Relaxed surfaces of Bi4Cu4Se9 (Pnma)

Miller indices refer to the conventional cell with roughly a = 33.0 Å, b = 4.1 Å, c = 12.3 Å. A slab's termination, or an adsorbate's site, needn't be the most stable one. Unless it was free, the lattice is the bulk crystal's, which may come from another functional.

A (411) slab (48 Bi, 48 Cu and 108 Se atoms), relaxed in r2SCAN+rVV10 with the first 90 atoms held:
204
Lattice="12.8591 0 0 5.1782 36.0906 0 0 0 26.5613" pbc="T T F"
Bi 6.278 13.786 10.991
Cu 13.809 32.926 10.959
Se 11.011 15.346 11.103
Cu 9.162 16.88 11.146
Bi 9.127 31.794 11.069
Se 4.21 10.911 11.241
Bi 10.778 35.826 11.214
Se 13.741 8.587 11.287
Bi 12.351 19.763 11.315
Cu 8.789 2.618 11.382
Se 6.94 4.152 11.425
Bi 11.673 5.712 11.538
Bi 14.002 23.795 11.459
Cu 9.32 22.663 11.569
Cu 3.999 27.08 11.695
Cu 3.259 2.803 11.803
Se 8.106 34.22 11.843
Cu 14.455 14.416 11.937
Se 3.468 17.926 11.915
Bi 12.029 1.392 12
Bi 10.542 12.617 12.015
Se 6.664 30.577 11.961
Cu 7.839 9.867 12.09
Bi 3.661 8.303 12.181
Se 11.579 22.214 12.192
Se 9.901 28.511 12.179
Se 17.253 32.867 12.207
Se 15.345 34.391 12.224
Se 12.919 16.323 12.273
Se 9.897 18.801 12.331
Se 6.387 26.577 12.341
Se 13.776 30.854 12.345
Se 7.299 15.92 12.382
Cu 8.262 20.502 12.532
Se 3.855 14.217 12.679
Cu 15.591 20.059 12.655
Se 10.227 9.684 12.888
Se 9.21 5.791 13.044
Se 7.446 12.048 12.98
Se 13.193 12.521 12.952
Bi 5.407 23.74 13.012
Bi 12.679 27.998 12.964
Bi 16.428 30.19 13.012
Se 3.463 5.317 13.072
Se 6.429 8.154 13.136
Bi 9.155 25.931 13.059
Se 12.801 3.622 13.344
Cu 6.243 33.871 13.368
Cu 13.572 33.428 13.491
Se 9.358 1.919 13.642
Se 8.058 23.075 13.678
Se 15.448 27.352 13.683
Se 11.937 35.128 13.693
Se 3.737 1.516 13.75
Bi 12.996 9.536 13.843
Se 6.489 19.538 13.8
Se 4.581 21.062 13.816
Se 11.934 25.418 13.845
Se 10.255 31.715 13.831
Cu 8.817 7.972 13.934
Bi 6.114 5.221 14.008
Bi 4.627 16.447 14.024
Cu 2.201 3.422 14.086
Se 15.17 23.352 14.063
Se 5.508 36.003 14.108
Cu 13.397 15.036 14.221
Se 13.728 19.709 14.18
Cu 4.977 26.849 14.329
Bi 4.983 12.127 14.486
Cu 12.515 31.266 14.455
Se 9.716 13.687 14.598
Cu 7.867 15.221 14.642
Bi 7.833 30.134 14.565
Se 2.915 9.252 14.737
Bi 9.484 34.167 14.709
Se 12.447 6.928 14.782
Bi 11.056 18.103 14.81
Cu 7.494 0.959 14.877
Se 5.645 2.492 14.921
Bi 10.378 4.053 15.033
Bi 12.707 22.136 14.954
Cu 8.025 21.004 15.064
Cu 15.563 25.421 15.19
Cu 1.965 1.143 15.298
Se 6.812 32.561 15.339
Cu 13.16 12.757 15.433
Se 15.032 16.267 15.411
Bi 9.247 10.958 15.511
Se 5.37 28.918 15.456
Bi 15.913 35.823 15.495
Se 12.313 16.952 7.487
Bi 7.453 15.664 7.649
Se 2.073 9.915 7.892
Cu 3.332 18.542 8.077
Se 5.226 19.726 8.146
Cu 10.694 18.34 8.39
Se 5.458 34.627 8.526
Bi 12.017 14.362 8.669
Cu 2.852 16.182 8.739
Se 14.118 18.006 8.749
Se 11.363 0.11 8.844
Bi 13.092 3.057 8.828
Bi 4.633 9.65 8.773
Se 11.392 20.527 8.816
Se 14.948 32.752 8.846
Se 11.123 30.265 8.865
Se 8.528 17.717 8.955
Se 5.159 15.946 9.133
Cu 9.098 11.458 9.208
Se 8.615 13.772 9.193
Cu 9.776 22.082 9.307
Se 11.43 11.405 9.492
Se 14.561 14.208 9.462
Bi 17.453 32.152 9.493
Se 4.758 7.064 9.604
Se 10.334 7.244 9.586
Cu 4.007 21.068 9.568
Bi 10.591 27.761 9.621
Bi 13.829 30.03 9.633
Se 1.203 5.346 9.712
Se 7.573 9.809 9.674
Bi 6.672 25.212 9.808
Se 9.303 24.503 9.96
Cu 14.774 35.121 9.97
Se 7.944 0.663 10.209
Se 5.009 3.297 10.221
Se 10.699 3.513 10.172
Bi 14.271 11.069 10.193
Se 13.17 27.179 10.194
Se 16.626 29.072 10.232
Se 7.787 21.159 10.302
Se 5.818 22.611 10.33
Se 11.437 33.361 10.318
Cu 6.785 35.291 10.279
Cu 10.029 9.431 10.431
Bi 5.941 18.352 10.439
Cu 3.405 5.039 10.572
Bi 7.694 7.11 10.568
Se 1.636 1.527 10.665
Se 14.888 21.353 10.69
Se 3.628 24.948 10.681
Cu 14.59 16.866 10.8
Cu 5.856 28.571 11.279
Cu 6.919 8.819 15.377
Se 8.56 26.864 15.505
Se 10.253 20.564 15.63
Se 14.21 32.716 15.632
Se 5.076 24.937 15.718
Se 12.447 29.066 15.671
Bi 2.395 6.75 15.786
Se 11.627 14.584 15.828
Se 8.602 17.152 15.827
Se 15.967 31.022 15.762
Se 5.911 14.354 15.869
Cu 6.667 18.526 15.877
Cu 14.908 18.602 15.893
Cu 10.691 30.581 16.119
Se 9.08 8.091 16.348
Se 2.534 12.446 16.31
Bi 7.924 24.01 16.397
Bi 11.313 26.23 16.394
Se 6.447 10.807 16.46
Se 11.98 10.808 16.533
Se 2.095 3.6 16.579
Bi 15.189 27.968 16.634
Cu 12.204 32.521 16.624
Cu 7.36 6.627 16.704
Se 8.061 4.212 16.849
Se 5.091 6.256 16.751
Bi 4.177 21.912 16.898
Cu 4.852 32.262 16.909
Se 11.475 1.972 16.996
Se 8.071 0.143 17.098
Se 13.977 25.534 17.126
Bi 3.508 14.689 17.227
Se 6.917 21.422 17.232
Se 10.505 23.705 17.212
Bi 12.036 8.137 17.258
Se 10.376 33.619 17.287
Se 7.718 35.971 17.297
Cu 0.903 1.673 17.404
Bi 4.666 3.504 17.384
Se 8.835 30.091 17.416
Se 13.752 21.547 17.544
Se 5.29 17.91 17.654
Se 12.241 18.034 17.691
Se 3.322 19.362 17.686
Se 16.624 34.226 17.718
Cu 3.903 25.277 17.836
Cu 11.075 35.851 17.773
Cu 5.691 35.301 17.939
Bi 6.135 28.424 18.02
Se 1.7 7.841 18.138
Bi 7.522 32.39 18.058
Bi 9.924 16.679 18.205
Cu 7.11 19.252 18.25
Bi 11.137 20.488 18.231
Cu 14.789 23.57 18.151
Bi 9.075 2.238 18.375
Se 4.174 0.875 18.791
Se 16.676 27.376 18.928
Se 5.356 30.864 18.867
Se 4.008 23.345 19.204
Se 9.005 18.824 19.493

A (001) slab (16 Bi, 16 Cu and 36 Se atoms), relaxed in r2SCAN+rVV10 with the first 28 atoms held:
68
Lattice="4.0801 0 0 0 32.6036 0 0 0 25.879" pbc="T T F"
Bi 3.06 29.074 10.467
Se 3.06 10.248 11.269
Se 1.02 3.228 11.388
Bi 1.02 25.37 11.526
Cu 1.02 6.044 11.603
Se 3.06 16.94 11.718
Bi 3.06 0.913 11.862
Cu 3.06 4.505 12.036
Se 1.02 31.564 11.966
Se 1.02 13.489 12.108
Bi 1.02 19.215 12.068
Se 3.06 21.289 12.256
Se 1.02 27.961 12.34
Cu 1.02 15.841 12.522
Cu 1.02 9.91 12.552
Se 1.02 7.667 13.327
Se 3.06 24.937 13.43
Cu 3.06 16.763 14.236
Cu 3.06 22.693 14.206
Se 3.06 4.643 14.418
Se 1.02 11.314 14.501
Bi 3.06 13.389 14.689
Se 3.06 19.114 14.65
Cu 1.02 28.099 14.722
Se 3.06 1.04 14.792
Bi 1.02 31.69 14.896
Se 1.02 15.664 15.04
Bi 3.06 7.234 15.232
Se 3.06 8.552 7.086
Se 1.02 23.872 7.095
Se 1.02 11.68 8.241
Se 3.06 4.906 8.403
Se 1.02 15.171 8.513
Cu 1.02 25.624 8.52
Se 1.02 29.619 8.594
Bi 1.02 2.884 8.725
Bi 1.02 9 8.819
Bi 3.06 16.924 8.87
Se 3.06 0.581 9.014
Cu 1.02 22.81 9.066
Cu 3.06 20.63 9.199
Cu 1.02 31.861 9.179
Se 1.02 19.424 9.293
Se 3.06 26.512 9.423
Bi 3.06 12.601 9.999
Se 3.06 22.734 10.241
Se 3.06 6.284 10.389
Cu 3.06 26.508 15.189
Se 1.02 22.129 15.31
Se 3.06 29.393 15.296
Se 1.02 26.358 16.412
Bi 1.02 3.568 16.494
Se 1.02 9.791 16.597
Bi 1.02 19.688 16.678
Bi 3.06 23.382 17.023
Cu 3.06 10.734 17.246
Cu 3.06 0.73 17.282
Se 1.02 6.26 17.503
Cu 1.02 12.072 17.499
Se 3.06 13.26 17.603
Cu 3.06 5.092 17.867
Bi 1.02 15.742 17.864
Se 1.02 32.053 17.853
Bi 3.06 29.813 17.98
Se 3.06 17.5 18.337
Se 3.06 21.065 18.315
Se 3.06 2.809 18.443
Se 1.02 27.777 18.388

A (201) slab (32 Bi, 32 Cu and 72 Se atoms), relaxed in r2SCAN+rVV10 with the first 75 atoms held:
136
Lattice="4.0801 0 0 0 40.7165 0 0 0 33.7589" pbc="T T F"
Cu 1.02 3.807 11.863
Bi 1.02 7.707 12.028
Se 3.06 22.928 11.973
Bi 3.06 33.42 11.973
Cu 1.02 29.354 12.345
Se 3.06 38.606 12.307
Cu 3.06 2.315 12.438
Se 3.06 4.78 12.618
Se 3.06 13.217 12.707
Se 3.06 25.241 12.755
Cu 1.02 11.806 12.953
Se 1.02 16.756 13.113
Cu 3.06 18.117 13.099
Se 1.02 31.646 13.065
Bi 1.02 21.379 13.366
Bi 1.02 36.98 13.394
Se 1.02 1.681 13.722
Se 3.06 8.501 13.813
Cu 1.02 25.69 13.901
Cu 3.06 10.833 14.222
Se 1.02 28.022 14.31
Se 3.06 34.842 14.401
Bi 3.06 40.26 14.729
Bi 3.06 15.144 14.757
Cu 1.02 18.406 15.023
Se 3.06 19.768 15.01
Se 3.06 4.877 15.058
Cu 3.06 24.717 15.17
Se 1.02 11.282 15.368
Se 1.02 23.306 15.416
Se 1.02 31.743 15.505
Cu 1.02 34.208 15.684
Cu 3.06 7.169 15.778
Se 1.02 38.634 15.816
Bi 1.02 3.103 16.149
Bi 3.06 28.816 16.095
Se 1.02 13.596 16.15
Cu 3.06 32.716 16.26
Se 1.02 16.771 16.764
Se 1.02 7.667 17.007
Se 3.06 26.254 16.995
Se 3.06 1.071 17.231
Bi 3.06 21.737 17.182
Se 1.02 35.524 17.675
Bi 3.06 9.89 18.009
Se 3.06 4.569 18.277
Se 1.02 20.235 18.435
Cu 1.02 0.673 18.534
Se 1.02 29.15 18.511
Bi 3.06 37.537 18.507
Cu 1.02 13.639 18.552
Se 3.06 32.45 18.612
Bi 3.06 17.344 18.727
Bi 1.02 26.484 19.161
Se 1.02 11.378 19.275
Cu 3.06 30.189 19.335
Cu 3.06 2.438 19.354
Bi 1.02 6.29 19.381
Se 3.06 14.678 19.377
Se 3.06 23.593 19.452
Se 1.02 39.258 19.611
Bi 1.02 33.937 19.878
Se 3.06 8.303 20.213
Se 1.02 2.04 20.656
Bi 1.02 22.091 20.705
Se 1.02 17.574 20.893
Se 3.06 36.161 20.881
Se 3.06 27.057 21.124
Cu 1.02 11.112 21.628
Bi 3.06 0.008 21.738
Se 3.06 30.232 21.738
Bi 1.02 15.011 21.793
Se 3.06 5.194 22.072
Cu 1.02 36.658 22.11
Cu 3.06 9.62 22.203
Bi 3.06 16.329 7.22
Se 3.06 18.94 7.196
Se 1.02 0.46 7.35
Se 1.02 28.263 7.848
Se 3.06 34.217 7.757
Bi 3.06 2.302 8.345
Se 3.06 37.984 8.255
Se 1.02 12.812 8.632
Se 3.06 25.117 8.588
Se 1.02 21.974 8.711
Cu 1.02 33.834 8.72
Bi 3.06 30.044 8.821
Bi 3.06 10.786 9.255
Cu 1.02 6.458 9.399
Bi 1.02 19.398 9.364
Cu 3.06 35.916 9.389
Se 1.02 4.138 9.529
Se 3.06 7.679 9.491
Cu 3.06 22.914 9.524
Bi 1.02 39.478 9.473
Se 3.06 16.338 9.908
Bi 1.02 26.464 9.883
Se 1.02 31.878 10
Se 3.06 0.888 10.583
Bi 1.02 14.595 10.842
Se 1.02 35.517 10.888
Se 1.02 10.326 11.195
Se 3.06 28.763 11.186
Se 3.06 19.789 11.403
Se 3.06 12.137 22.161
Se 3.06 20.531 22.423
Se 3.06 32.631 22.395
Cu 1.02 19.199 22.667
Se 1.02 24.132 22.793
Cu 3.06 25.497 22.992
Se 1.02 39.028 22.964
Bi 1.02 3.449 23.193
Se 1.02 9.014 23.399
Bi 1.02 28.713 23.377
Se 3.06 15.625 23.68
Cu 1.02 32.768 23.72
Cu 3.06 18.33 23.852
Cu 3.06 13.291 24.203
Se 1.02 35.319 24.214
Se 3.06 1.33 24.273
Bi 3.06 6.7 24.435
Cu 3.06 31.572 24.575
Bi 3.06 37.268 24.567
Cu 1.02 25.649 24.821
Bi 3.06 22.66 24.927
Se 3.06 27.078 24.873
Cu 1.02 40.688 24.902
Se 1.02 18.541 25.061
Se 1.02 30.711 25.333
Se 1.02 5.204 25.601
Bi 1.02 10.081 25.897
Se 1.02 20.781 25.944
Cu 3.06 39.826 26.029
Se 3.06 11.91 26.067
Se 1.02 23.961 26.499
Se 1.02 39.011 26.73

A (102) slab (32 Bi, 32 Cu and 72 Se atoms), relaxed in r2SCAN+rVV10 with the first 52 atoms held:
136
Lattice="4.0801 0 0 0 66.3377 0 0 0 26.756" pbc="T T F"
Cu 3.06 18.876 11.139
Bi 3.06 64.575 11.165
Se 1.02 24.604 11.342
Cu 3.06 41.541 11.39
Se 1.02 28.572 11.468
Se 3.06 37.942 11.611
Bi 3.06 2.861 11.719
Se 3.06 43.889 11.74
Bi 3.06 52.611 11.704
Se 1.02 54.974 11.745
Se 1.02 9.768 11.918
Se 1.02 34.478 11.862
Se 1.02 50.672 11.961
Se 1.02 17.944 12.132
Se 3.06 58.242 12.123
Se 1.02 0.96 12.18
Bi 3.06 15.643 12.205
Se 1.02 47.062 12.256
Se 1.02 13.57 12.401
Cu 3.06 35.706 12.451
Bi 3.06 32.306 12.625
Bi 1.02 22.321 12.864
Bi 1.02 61.128 12.886
Bi 3.06 26.157 13.223
Se 1.02 30.302 13.191
Se 1.02 63.825 13.21
Se 3.06 6.996 13.546
Bi 1.02 44.665 13.533
Se 3.06 40.519 13.565
Bi 3.06 9.693 13.87
Bi 3.06 48.5 13.892
Bi 1.02 38.515 14.131
Cu 1.02 35.115 14.305
Se 3.06 57.251 14.355
Se 3.06 23.759 14.5
Se 3.06 3.524 14.576
Se 1.02 12.579 14.633
Se 3.06 52.877 14.624
Bi 1.02 55.178 14.551
Se 3.06 20.149 14.795
Se 3.06 61.053 14.838
Se 3.06 36.343 14.894
Bi 1.02 1.623 15.037
Se 3.06 15.847 15.011
Se 1.02 26.932 15.016
Bi 1.02 18.21 15.052
Se 1.02 32.88 15.145
Se 3.06 42.249 15.288
Cu 1.02 29.28 15.366
Se 3.06 46.217 15.414
Bi 1.02 6.246 15.591
Cu 1.02 51.945 15.617
Bi 3.06 57.798 7.452
Se 3.06 6.092 7.62
Se 3.06 39.401 7.685
Se 3.06 23.133 8.011
Bi 3.06 14.171 8.182
Se 3.06 35.688 8.344
Bi 1.02 4.192 8.398
Se 1.02 44.395 8.439
Se 3.06 18.789 8.608
Se 3.06 55.53 8.553
Se 3.06 26.74 8.691
Bi 3.06 42.166 8.694
Se 3.06 51.908 8.828
Se 3.06 1.96 8.926
Bi 1.02 21.452 8.882
Se 3.06 47.612 8.987
Se 1.02 58.936 8.993
Bi 1.02 34.016 9.069
Se 3.06 7.885 9.238
Bi 1.02 50 9.247
Se 1.02 64.749 9.213
Bi 1.02 38.292 9.349
Cu 1.02 0.732 9.43
Se 1.02 15.538 9.45
Se 3.06 11.916 9.476
Cu 1.02 18.027 9.575
Cu 3.06 45.17 9.594
Cu 1.02 61.137 9.745
Cu 1.02 46.663 9.838
Cu 3.06 24.768 9.887
Se 3.06 31.639 9.88
Cu 1.02 30.453 10.056
Cu 1.02 7.949 10.432
Cu 3.06 28.148 10.402
Se 1.02 40.828 10.43
Se 3.06 61.876 10.574
Cu 1.02 11.837 10.74
Cu 3.06 56.101 10.837
Se 1.02 5.086 10.945
Cu 1.02 57.676 11.028
Cu 3.06 6.546 11.236
Se 3.06 21.252 11.197
Cu 1.02 64.275 15.52
Se 1.02 49.569 15.559
Cu 3.06 13.145 15.728
Se 3.06 65.735 15.811
Cu 1.02 14.72 15.919
Cu 3.06 58.984 16.016
Se 1.02 8.945 16.182
Se 3.06 29.994 16.326
Cu 3.06 62.872 16.324
Cu 1.02 42.673 16.354
Cu 3.06 40.368 16.7
Cu 3.06 24.158 16.918
Se 1.02 39.182 16.876
Cu 1.02 46.053 16.869
Cu 3.06 9.684 17.011
Cu 1.02 25.651 17.162
Cu 3.06 52.795 17.181
Cu 3.06 3.752 17.326
Se 3.06 55.283 17.306
Se 1.02 58.905 17.28
Bi 3.06 32.529 17.407
Se 3.06 6.072 17.543
Bi 3.06 20.821 17.509
Se 1.02 62.937 17.518
Bi 3.06 36.805 17.687
Se 1.02 2.523 17.83
Se 3.06 11.885 17.763
Se 1.02 23.209 17.769
Se 1.02 18.913 17.928
Bi 3.06 49.369 17.874
Bi 1.02 28.656 18.062
Se 1.02 44.081 18.065
Se 1.02 52.032 18.148
Se 1.02 15.291 18.203
Se 3.06 26.427 18.317
Bi 3.06 0.291 18.358
Se 1.02 35.133 18.412
Bi 1.02 56.65 18.574
Se 1.02 47.688 18.745
Se 1.02 31.42 19.071
Se 1.02 64.729 19.136
Bi 1.02 13.023 19.304

A (101) slab (16 Bi, 16 Cu and 36 Se atoms), relaxed in r2SCAN+rVV10 with the first 27 atoms held:
68
Lattice="4.0801 0 0 0 34.8096 0 0 0 25.7718" pbc="T T F"
Cu 1.02 0.523 10.609
Se 3.06 28.091 10.686
Se 3.06 1.946 10.769
Bi 1.02 26.082 11.236
Se 3.06 8.597 11.308
Cu 3.06 34.043 11.554
Bi 3.06 19.391 11.737
Se 3.06 23.828 11.705
Bi 1.02 15.551 12.043
Cu 3.06 30.089 12.02
Se 1.02 5.229 12.152
Cu 3.06 6.539 12.52
Se 3.06 11.473 12.788
Cu 1.02 23.081 12.843
Se 1.02 34.152 12.78
Bi 3.06 3.22 13.277
Se 1.02 20.733 13.279
Se 1.02 30.222 13.339
Se 3.06 17.404 13.629
Bi 1.02 9.596 13.691
Se 3.06 26.893 13.689
Cu 3.06 24.545 14.125
Se 1.02 1.344 14.18
Se 3.06 13.474 14.188
Cu 1.02 6.277 14.448
Se 3.06 7.588 14.817
Cu 1.02 17.536 14.948
Se 1.02 14.686 6.956
Cu 1.02 27.743 7.948
Cu 3.06 14.773 8.082
Cu 3.06 26.399 8.119
Se 3.06 28.855 8.189
Se 1.02 25.259 8.443
Se 1.02 34.636 8.364
Se 3.06 5.752 8.565
Cu 1.02 16.249 8.565
Bi 1.02 32.096 8.607
Bi 3.06 22.744 9.086
Se 1.02 11.318 9.32
Se 1.02 20.964 9.261
Bi 1.02 8.718 9.441
Bi 1.02 4.19 9.499
Cu 3.06 12.016 10.414
Se 3.06 14.383 10.424
Se 1.02 17.644 10.358
Se 3.06 31.926 10.515
Bi 3.06 32.11 15.131
Se 1.02 23.643 15.167
Cu 1.02 13.353 15.42
Bi 1.02 28.313 15.404
Se 1.02 4.275 15.687
Bi 3.06 20.962 16.038
Se 1.02 10.816 16.122
Se 1.02 15.558 16.332
Cu 3.06 12.176 16.421
Cu 1.02 0.626 16.495
Se 3.06 29.89 16.67
Se 1.02 19.195 16.774
Se 1.02 33.087 16.755
Se 3.06 26.483 17.401
Se 3.06 1.409 17.546
Bi 3.06 3.998 17.542
Bi 3.06 8.585 17.488
Bi 1.02 24.556 17.753
Bi 3.06 15.534 18.234
Se 3.06 22.41 18.311
Se 1.02 7.052 18.44
Se 3.06 13.01 18.612

A (410) slab (48 Bi, 48 Cu and 108 Se atoms), relaxed in r2SCAN+rVV10 with the first 80 atoms held:
204
Lattice="12.1946 0 0 0 36.4602 0 0 0 26.8452" pbc="T T F"
Bi 10.884 7.863 11.207
Bi 7.408 26.093 11.207
Cu 0.827 3.84 11.474
Se 9.06 3.858 11.483
Cu 5.27 22.07 11.474
Se 9.232 22.088 11.483
Se 3.134 17.992 11.714
Cu 11.367 18.01 11.723
Se 2.963 36.222 11.714
Cu 6.925 36.24 11.723
Bi 1.311 13.987 11.99
Bi 4.787 32.217 11.99
Bi 10.342 0.533 12.1
Se 11.072 5.095 12.102
Se 4.106 14.268 12.131
Bi 7.95 18.763 12.1
Se 7.22 23.325 12.102
Se 1.991 32.498 12.131
Se 5.058 5.403 12.257
Cu 7.44 5.527 12.318
Bi 9.009 14.538 12.266
Se 1.039 23.633 12.257
Cu 10.852 23.757 12.318
Bi 9.283 32.768 12.266
Se 6.149 1.786 12.727
Cu 11.338 10.88 12.717
Se 12.143 20.016 12.727
Cu 6.954 29.11 12.717
Se 1.661 11.039 12.796
Se 4.436 29.269 12.796
Bi 4.581 11.285 12.919
Bi 1.517 29.515 12.919
Se 7.51 11.398 12.976
Se 10.782 29.628 12.976
Se 1.271 7.04 13.076
Se 4.826 25.27 13.076
Se 2.109 3.229 13.449
Cu 4.321 16.786 13.392
Se 10.085 16.795 13.396
Se 3.988 21.459 13.449
Cu 1.776 35.016 13.392
Se 8.207 35.025 13.396
Cu 7.873 3.237 13.454
Cu 10.419 21.467 13.454
Se 10.923 12.983 13.769
Se 7.369 31.214 13.769
Se 4.684 8.625 13.869
Bi 7.614 8.738 13.926
Se 1.413 26.855 13.869
Bi 10.678 26.969 13.926
Se 10.533 8.985 14.049
Se 7.759 27.215 14.049
Se 0.052 0.007 14.118
Cu 0.857 9.143 14.129
Se 6.046 18.237 14.118
Cu 5.241 27.373 14.129
Cu 4.754 14.497 14.527
Cu 1.343 32.727 14.527
Bi 3.186 5.486 14.579
Se 7.136 14.62 14.589
Bi 2.911 23.716 14.579
Se 11.155 32.85 14.589
Bi 4.244 1.26 14.745
Se 8.088 5.755 14.714
Se 1.122 14.928 14.743
Bi 1.853 19.49 14.745
Se 10.203 23.985 14.714
Se 4.975 33.158 14.743
Bi 10.884 6.037 14.855
Bi 7.408 24.267 14.855
Cu 0.827 2.013 15.122
Se 9.06 2.032 15.131
Cu 5.27 20.243 15.122
Se 9.232 20.262 15.131
Se 3.134 16.166 15.362
Cu 11.367 16.184 15.372
Se 2.963 34.396 15.362
Cu 6.925 34.414 15.372
Bi 1.311 12.16 15.639
Bi 4.787 30.39 15.639
Se 11.139 0.015 7.104
Se 7.152 18.245 7.104
Se 4.909 0.32 7.457
Se 1.189 18.55 7.457
Cu 4.924 18.094 7.735
Cu 1.173 36.324 7.735
Se 2.823 1.508 7.8
Se 3.274 19.738 7.8
Bi 1.43 15.938 8.398
Se 4.116 15.955 8.376
Se 1.982 34.185 8.376
Bi 4.668 34.168 8.398
Bi 10.223 2.039 8.572
Bi 8.069 20.269 8.572
Cu 6.484 1.481 8.742
Bi 8.542 16.184 8.728
Cu 11.808 19.711 8.742
Bi 9.75 34.414 8.728
Se 6.155 3.795 8.785
Se 12.137 22.025 8.785
Se 1.572 12.825 9.315
Se 4.525 31.055 9.315
Se 0.89 8.579 9.42
Se 7.345 13.211 9.415
Se 5.207 26.809 9.42
Se 10.946 31.441 9.415
Bi 4.583 13.102 9.539
Bi 1.515 31.333 9.539
Se 8.308 0.296 9.621
Se 9.984 18.527 9.621
Se 2.134 4.912 9.747
Se 3.963 23.143 9.747
Cu 2.048 0.846 9.89
Cu 11.462 12.701 9.9
Cu 4.049 19.076 9.89
Cu 6.83 30.931 9.9
Cu 7.614 5.132 9.966
Se 10.808 14.94 10.016
Cu 10.678 23.362 9.966
Se 7.484 33.17 10.016
Se 4.574 10.411 10.359
Bi 7.659 10.601 10.36
Cu 0.956 10.726 10.407
Se 10.44 10.701 10.438
Se 1.523 28.641 10.359
Bi 10.633 28.831 10.36
Se 7.852 28.931 10.438
Cu 5.142 28.956 10.407
Se 0.003 1.858 10.471
Se 6.094 20.089 10.471
Bi 4.283 3.301 10.729
Cu 4.642 16.404 10.709
Bi 1.814 21.531 10.729
Cu 1.455 34.634 10.709
Bi 2.826 7.283 10.802
Se 8.102 7.409 10.787
Bi 3.271 25.513 10.802
Se 10.19 25.639 10.787
Se 7.021 16.44 10.968
Se 1.093 16.783 11.023
Se 11.271 34.67 10.968
Se 5.004 35.013 11.023
Se 11.102 3.24 15.822
Se 7.19 21.47 15.822
Se 5.174 3.583 15.877
Se 0.923 21.814 15.877
Bi 9.368 12.741 16.043
Bi 8.924 30.971 16.043
Cu 7.552 3.62 16.136
Se 4.093 12.614 16.058
Bi 7.911 16.722 16.116
Cu 10.74 21.85 16.136
Se 2.004 30.845 16.058
Bi 10.381 34.952 16.116
Se 1.755 9.323 16.407
Cu 11.239 9.297 16.438
Se 12.191 18.165 16.375
Cu 7.053 27.527 16.438
Se 4.342 27.553 16.407
Se 6.101 36.395 16.375
Bi 4.535 9.422 16.485
Se 7.62 9.612 16.486
Bi 1.562 27.653 16.485
Se 10.672 27.842 16.486
Se 1.386 5.083 16.829
Se 4.711 23.313 16.829
Cu 0.733 7.322 16.945
Cu 4.581 14.892 16.879
Cu 5.365 25.552 16.945
Cu 1.517 33.122 16.879
Cu 8.145 0.947 16.956
Cu 10.147 19.177 16.956
Se 10.06 15.111 17.098
Se 8.232 33.341 17.098
Se 2.21 1.497 17.224
Se 3.887 19.727 17.224
Bi 7.612 6.921 17.306
Bi 10.68 25.151 17.306
Se 4.849 6.812 17.43
Se 11.305 11.445 17.426
Se 1.248 25.042 17.43
Se 6.987 29.675 17.426
Se 10.622 7.199 17.53
Se 7.67 25.429 17.53
Cu 0.386 0.312 18.103
Bi 3.652 3.839 18.117
Se 6.04 16.229 18.06
Cu 5.711 18.542 18.103
Bi 2.445 22.069 18.117
Se 0.057 34.459 18.06
Bi 1.972 17.984 18.273
Bi 4.125 36.214 18.273
Bi 10.765 4.085 18.447
Bi 7.527 22.315 18.447
Se 8.079 4.069 18.469
Se 10.213 22.299 18.469
Se 8.921 0.285 19.045
Se 9.371 18.515 19.045
Cu 7.271 1.929 19.111
Cu 11.021 20.159 19.111
Se 11.006 1.474 19.389
Se 7.286 19.704 19.389
Se 5.042 1.778 19.741
Se 1.055 20.008 19.741
